Relaxed surfaces of GaZn2Mn3 (P-3m1)

Miller indices refer to the conventional cell with roughly a = 4.3 Å, c = 5.3 Å. A slab's termination, or an adsorbate's site, needn't be the most stable one. Unless it was free, the lattice is the bulk crystal's, which may come from another functional.

A (10-12) slab (5 Ga, 15 Mn and 10 Zn atoms, net moment 17.5 μB), relaxed in r2SCAN:
30
Lattice="4.2989 0 0 0 9.1444 0 0 0 22.9481" pbc="T T F"
Ga 0 3.064 6.886
Zn 0 0.04 6.972
Mn 2.149 7.688 7.045
Zn 0 6.153 7.052
Mn 2.149 1.601 7.153
Mn 2.149 4.53 7.192
Mn 0 4.594 9.217
Ga 2.149 0.049 9.308
Mn 0 1.567 9.289
Zn 2.149 6.155 9.266
Mn 0 7.668 9.284
Zn 2.149 3.082 9.365
Zn 0 3.125 11.448
Zn 0 0.056 11.5
Mn 2.149 1.591 11.474
Mn 2.149 4.658 11.463
Ga 0 6.163 11.474
Mn 2.149 7.668 11.486
Zn 2.149 0.099 13.584
Ga 2.149 3.133 13.64
Mn 0 1.614 13.66
Mn 0 4.657 13.665
Zn 2.149 6.171 13.682
Mn 0 7.732 13.731
Mn 2.149 1.58 15.795
Mn 2.149 7.795 15.756
Mn 2.149 4.637 15.903
Zn 0 6.172 15.896
Zn 0 3.141 15.977
Ga 0 0.117 16.063

A (11-20) slab (5 Ga, 15 Mn and 10 Zn atoms, net moment 18.3 μB), relaxed in r2SCAN:
30
Lattice="5.3082 0 0 0 7.446 0 0 0 22.8779" pbc="T T F"
Zn 3.513 2.542 6.967
Zn 1.795 4.904 6.967
Ga 0 0 7.088
Mn 2.654 0 7.094
Mn 0.832 2.493 7.097
Mn 4.476 4.953 7.097
Mn 2.654 3.723 9.248
Zn 1.709 1.247 9.266
Mn 4.344 1.264 9.279
Ga 0 3.723 9.295
Mn 0.964 6.182 9.279
Zn 3.599 6.199 9.266
Ga 0 0 11.439
Mn 2.654 0 11.439
Mn 0.884 2.482 11.439
Zn 3.515 2.505 11.439
Zn 1.793 4.941 11.439
Mn 4.424 4.964 11.439
Zn 1.709 1.247 13.612
Mn 4.344 1.264 13.599
Ga 0 3.723 13.582
Mn 2.654 3.723 13.63
Mn 0.964 6.182 13.599
Zn 3.599 6.199 13.612
Ga 0 0 15.79
Mn 2.654 0 15.783
Mn 0.832 2.493 15.781
Mn 4.476 4.953 15.781
Zn 3.513 2.542 15.911
Zn 1.795 4.904 15.911

A (10-10) slab (3 Ga, 9 Mn and 6 Zn atoms, net moment 11.8 μB), relaxed in r2SCAN:
18
Lattice="4.2989 0 0 0 5.3082 0 0 0 24.208" pbc="T T F"
Mn 0 0.803 7.35
Zn 0 3.42 7.335
Ga 2.149 4.818 8.072
Mn 2.149 2.166 8.192
Zn 0 1.812 9.707
Mn 0 4.456 9.7
Zn 2.149 3.441 10.735
Mn 2.149 0.814 10.822
Ga 0 0 12.104
Mn 0 2.654 12.104
Mn 2.149 4.494 13.386
Zn 2.149 1.867 13.473
Mn 0 0.852 14.508
Zn 0 3.496 14.501
Mn 2.149 3.142 16.016
Ga 2.149 0.49 16.136
Zn 0 1.888 16.873
Mn 0 4.505 16.858

A (10-13) slab (7 Ga, 21 Mn and 14 Zn atoms, net moment 25.8 μB), relaxed in r2SCAN with the first 16 atoms held:
42
Lattice="4.2989 0 0 2.1495 12.3662 0 0 0 25.2128" pbc="T T F"
Mn 2.149 6.78 10.602
Zn 4.299 8.281 10.868
Mn 2.149 9.775 11.122
Ga 4.299 11.282 11.401
Mn 4.299 0.423 11.68
Zn 2.149 1.918 11.934
Mn 4.299 3.418 12.2
Zn 2.149 4.918 12.466
Mn 4.299 6.413 12.72
Ga 2.149 7.92 12.999
Mn 4.299 9.426 13.278
Zn 2.149 10.921 13.532
Mn 2.149 0.055 13.798
Zn 4.299 1.556 14.064
Mn 2.149 3.05 14.318
Ga 4.299 4.557 14.597
Zn 4.299 12.179 7.239
Mn 4.299 1.336 7.377
Zn 2.149 2.75 7.574
Mn 4.299 4.247 7.963
Ga 2.149 5.727 7.979
Mn 4.299 7.089 8.532
Zn 2.149 8.628 8.667
Mn 4.299 10.09 8.94
Zn 2.149 11.558 8.948
Mn 2.149 0.766 9.571
Ga 4.299 2.317 9.821
Mn 2.149 3.826 10.071
Zn 4.299 5.272 10.398
Mn 2.149 6.041 14.897
Zn 4.299 7.525 15.109
Mn 2.149 9.029 15.415
Zn 4.299 10.545 15.595
Mn 2.149 12.081 16.002
Ga 2.149 1.226 16.373
Mn 4.299 2.704 16.485
Zn 2.149 4.182 16.904
Mn 4.299 5.657 17.048
Zn 2.149 7.137 17.334
Mn 4.299 8.666 17.451
Ga 2.149 10.053 17.925
Mn 4.299 11.537 18.019
